Relaxed surfaces of Ti2TaC3 (Cmmm)

Miller indices refer to the conventional cell with roughly a = 13.1 Å, b = 4.4 Å, c = 4.4 Å. A slab's termination, or an adsorbate's site, needn't be the most stable one. Unless it was free, the lattice is the bulk crystal's, which may come from another functional.

A (100) slab (12 C, 4 Ta and 8 Ti atoms), relaxed in r2SCAN:
24
Lattice="4.375 0 0 0 4.3798 0 0 0 25.8446" pbc="T T F"
C 2.188 0 7.441
C 0 2.19 7.436
Ta 0 0 7.578
Ti 2.188 2.19 7.579
C 0 0 9.615
C 2.188 2.19 9.628
Ti 2.188 0 9.689
Ti 0 2.19 9.697
Ta 0 0 11.819
C 2.188 0 11.833
C 0 2.19 11.807
Ti 2.188 2.19 11.834
C 0 0 14.037
Ti 2.188 0 14.01
Ta 0 2.19 14.025
C 2.188 2.19 14.012
Ti 0 0 16.148
C 2.188 0 16.217
C 0 2.19 16.229
Ti 2.188 2.19 16.155
Ti 2.188 0 18.266
Ta 0 2.19 18.266
C 0 0 18.409
C 2.188 2.19 18.403

A (100) slab with H added as an adsorbate (24 C, 1 H, 8 Ta and 16 Ti atoms), relaxed in r2SCAN with the first 24 atoms held:
49
Lattice="4.375 4.3798 0 -4.375 4.3798 0 0 0 25.8446" pbc="T T F"
C 0 2.19 6.186
C -2.188 4.38 6.191
C 2.188 4.38 6.191
C 0 6.57 6.186
Ta 0 0 6.328
Ti -2.188 2.19 6.329
Ti 2.188 2.19 6.329
Ta 0 4.38 6.328
C 0 0 8.365
C -2.188 2.19 8.378
Ti 0 2.19 8.447
C 2.188 2.19 8.378
Ti -2.188 4.38 8.439
C 0 4.38 8.365
Ti 2.188 4.38 8.439
Ti 0 6.57 8.447
Ta 0 0 10.569
Ti -2.188 2.19 10.584
C 0 2.19 10.557
Ti 2.188 2.19 10.584
C -2.188 4.38 10.583
Ta 0 4.38 10.569
C 2.188 4.38 10.583
C 0 6.57 10.557
C -0.001 0 12.78
C -2.188 2.19 12.759
Ta 0 2.184 12.782
C 2.187 2.19 12.759
Ti -2.187 4.38 12.753
C -0.001 4.379 12.795
Ti 2.186 4.38 12.753
Ta 0 6.576 12.782
Ti 2.187 2.19 14.901
Ti -0.001 4.38 14.884
Ti 4.374 4.379 14.878
Ti 2.187 6.569 14.901
C 0 2.193 14.978
C -2.179 4.38 14.974
C 2.178 4.38 14.975
C 0 6.566 14.979
Ta 0 2.147 16.999
Ti -2.216 4.38 16.996
Ti 2.215 4.38 16.999
Ta 0 6.612 17
C 0.001 0.001 17.168
C -2.187 2.19 17.153
C 2.188 2.191 17.153
C 0 4.381 17.269
H -0.035 4.354 18.391
